Relaxed structures: R-3m Ti5Al2C3(0001) on P63mc GaN(10-10)

2 cells of Ti5Al2C3(0001) on 1 of GaN(10-10), with [1-210] along [1-210]; the film is strained by +4.0% and −2.2% in the plane and −0.3% along its normal. The learned potential PET-MAD placed the film on the substrate, for up to three pairs of terminations. DFT then relaxed up to 6 Å on each side of the interface, with the rest of the substrate held and the rest of the film rigid, and the same atoms of each slab alone.

The interface (4 Al, 6 C, 14 Ga, 14 N and 10 Ti atoms), relaxed in r2SCAN+rVV10:
48
Lattice="3.1824 0 0 0 5.1828 0 0 0 48" pbc="T T F"
N 0.001 3.224 7.401
Ga 3.181 5.015 7.665
Ga 1.593 2.605 8.206
N 1.591 0.658 8.28
N 1.592 3.223 10.126
Ga 1.59 5.163 10.18
N 3.181 0.646 11.044
Ga 0.001 2.606 11.034
Ga 0 0 12.882
N 0 3.23 12.882
N 1.591 0.639 13.801
Ga 1.591 2.591 13.801
Ga 1.591 0 15.638
N 1.591 3.23 15.638
N 0 0.639 16.557
Ga 0 2.591 16.557
Ga 0 0 18.394
N 0 3.23 18.394
N 1.591 0.639 19.313
Ga 1.591 2.591 19.313
N 1.591 3.23 21.14
Ga 1.591 5.18 21.153
Ga 0 2.583 22.046
N 0 0.637 22.071
Ga 3.182 0 23.916
N 3.182 3.237 23.865
N 1.591 0.6 24.848
Ga 1.591 2.618 24.826
Ti 1.59 0.883 26.863
Ti 3.182 3.471 26.956
C 3.181 1.747 27.937
C 1.59 4.338 27.975
Ti 3.181 0.016 29.249
Ti 1.59 2.606 29.267
C 1.59 0.88 30.534
C 3.181 3.472 30.546
Ti 3.181 1.73 31.611
Ti 1.59 4.321 31.611
Al 1.591 2.584 33.893
Al 3.182 5.176 33.893
Ti 0.004 1.737 36.138
Ti 1.595 4.328 36.138
C 1.596 0.878 37.276
C 0.005 3.469 37.276
Ti 0.004 0.023 38.425
Ti 1.596 2.615 38.425
Al 0.009 1.786 40.648
Al 1.6 4.377 40.648

The strained slab of R-3m Ti5Al2C3(0001) alone (4 Al, 6 C and 10 Ti atoms), relaxed in r2SCAN+rVV10:
20
Lattice="3.1824 0 0 0 5.1828 0 0 0 26.88" pbc="T T F"
Ti 1.589 0.866 6.584
Ti 3.18 3.457 6.583
C 3.18 1.711 7.584
C 1.589 4.302 7.584
Ti 1.589 2.575 8.914
Ti 3.18 5.166 8.914
C 1.589 0.847 10.191
C 3.18 3.439 10.191
Ti 3.18 1.698 11.26
Ti 1.589 4.289 11.26
Al 1.589 2.552 13.542
Al 3.181 5.144 13.542
Ti 0.003 1.705 15.787
Ti 1.594 4.296 15.787
C 1.595 0.846 16.925
C 0.004 3.437 16.925
Ti 1.594 2.582 18.075
Ti 0.003 5.174 18.075
Al 0.008 1.754 20.297
Al 1.599 4.345 20.297

The interface (4 Al, 6 C, 14 Ga, 14 N and 10 Ti atoms), relaxed in r2SCAN+rVV10:
48
Lattice="3.1824 0 0 0 5.1828 0 0 0 48" pbc="T T F"
N 0.001 3.224 7.396
Ga 3.181 5.015 7.66
Ga 1.593 2.605 8.201
N 1.591 0.658 8.275
N 1.592 3.223 10.121
Ga 1.59 5.163 10.175
N 3.181 0.646 11.039
Ga 0.001 2.606 11.029
Ga 0 0 12.878
N 0 3.23 12.878
N 1.591 0.639 13.796
Ga 1.591 2.591 13.796
Ga 1.591 0 15.634
N 1.591 3.23 15.634
N 0 0.639 16.552
Ga 0 2.591 16.552
Ga 0 0 18.39
N 0 3.23 18.39
N 1.591 0.639 19.308
Ga 1.591 2.591 19.308
Ga 1.589 -0.001 21.15
N 1.589 3.231 21.137
Ga 3.18 2.586 22.042
N 3.18 0.637 22.077
Ga 3.178 0.011 23.927
N 3.178 3.242 23.866
Ga 1.587 2.616 24.833
N 1.587 0.647 24.853
Al 1.584 0.325 26.739
Al 3.173 3.196 27.003
Ti 3.173 4.912 29.025
Ti 1.582 2.278 29.091
C 3.173 1.437 30.234
C 1.582 4.029 30.206
Ti 3.173 3.185 31.349
Ti 1.582 0.574 31.356
Al 1.581 2.367 33.615
Al 3.172 4.958 33.615
Ti 1.581 0.628 35.898
Ti 3.172 3.22 35.898
C 3.173 1.48 36.962
C 1.582 4.071 36.962
Ti 1.581 2.34 38.237
Ti 3.172 4.931 38.237
C 1.58 0.606 39.557
C 3.171 3.197 39.557
Ti 3.17 1.45 40.576
Ti 1.579 4.041 40.576

The strained slab of R-3m Ti5Al2C3(0001) alone (4 Al, 6 C and 10 Ti atoms), relaxed in r2SCAN+rVV10:
20
Lattice="3.1824 0 0 0 5.1828 0 0 0 26.88" pbc="T T F"
Al 1.575 0.496 6.586
Al 3.166 3.087 6.586
Ti 1.574 2.26 8.786
Ti 3.165 4.852 8.786
C 3.165 1.4 9.947
C 1.573 3.992 9.947
Ti 1.573 0.544 11.08
Ti 3.165 3.135 11.08
Al 1.573 2.311 13.337
Al 3.164 4.903 13.337
Ti 1.573 0.573 15.62
Ti 3.164 3.164 15.62
C 3.165 1.424 16.684
C 1.574 4.016 16.684
Ti 1.573 2.284 17.96
Ti 3.164 4.875 17.96
C 1.572 0.55 19.28
C 3.163 3.141 19.28
Ti 3.162 1.394 20.298
Ti 1.571 3.985 20.298

The interface (4 Al, 6 C, 14 Ga, 14 N and 10 Ti atoms), relaxed in r2SCAN+rVV10:
48
Lattice="3.1824 0 0 0 5.1828 0 0 0 48" pbc="T T F"
N 0.001 3.224 7.381
Ga 3.181 5.015 7.645
Ga 1.593 2.605 8.186
N 1.591 0.658 8.26
N 1.592 3.223 10.106
Ga 1.59 5.163 10.16
N 3.181 0.646 11.024
Ga 0.001 2.606 11.014
Ga 0 0 12.862
N 0 3.23 12.862
N 1.591 0.639 13.781
Ga 1.591 2.591 13.781
Ga 1.591 0 15.618
N 1.591 3.23 15.618
N 0 0.639 16.537
Ga 0 2.591 16.537
Ga 0 0 18.374
N 0 3.23 18.374
N 1.591 0.639 19.293
Ga 1.591 2.591 19.293
Ga 1.589 0 21.135
N 1.589 3.231 21.121
Ga 3.18 2.587 22.025
N 3.18 0.638 22.062
N 3.178 3.243 23.848
Ga 3.178 0.013 23.913
N 1.587 0.649 24.841
Ga 1.587 2.619 24.816
Al 1.584 0.329 26.728
Al 3.172 3.196 26.989
Ti 3.173 4.904 29.036
Ti 1.581 2.288 29.094
C 1.581 4.032 30.143
C 3.172 1.439 30.161
Ti 1.581 0.573 31.429
Ti 3.172 3.174 31.429
C 1.581 2.303 32.724
C 3.172 4.894 32.724
Ti 3.171 1.451 33.793
Ti 1.58 4.042 33.793
Al 1.581 0.597 36.075
Al 3.172 3.188 36.075
Ti 3.174 1.441 38.327
Ti 1.583 4.032 38.327
C 1.582 2.296 39.471
C 3.173 4.888 39.471
Ti 1.581 0.562 40.596
Ti 3.172 3.153 40.596

The strained slab of R-3m Ti5Al2C3(0001) alone (4 Al, 6 C and 10 Ti atoms), relaxed in r2SCAN+rVV10:
20
Lattice="3.1824 0 0 0 5.1828 0 0 0 26.88" pbc="T T F"
Al 1.573 0.52 6.565
Al 3.164 3.112 6.566
Ti 1.572 2.287 8.786
Ti 3.163 4.879 8.786
C 3.163 1.432 9.872
C 1.572 4.023 9.872
Ti 1.572 0.569 11.151
Ti 3.164 3.16 11.151
C 1.572 2.294 12.445
C 3.163 4.885 12.445
Ti 3.163 1.442 13.514
Ti 1.571 4.034 13.514
Al 1.572 0.588 15.796
Al 3.163 3.179 15.796
Ti 3.165 1.432 18.048
Ti 1.574 4.023 18.048
C 1.574 2.288 19.192
C 3.165 4.879 19.192
Ti 1.572 0.553 20.318
Ti 3.163 3.144 20.318
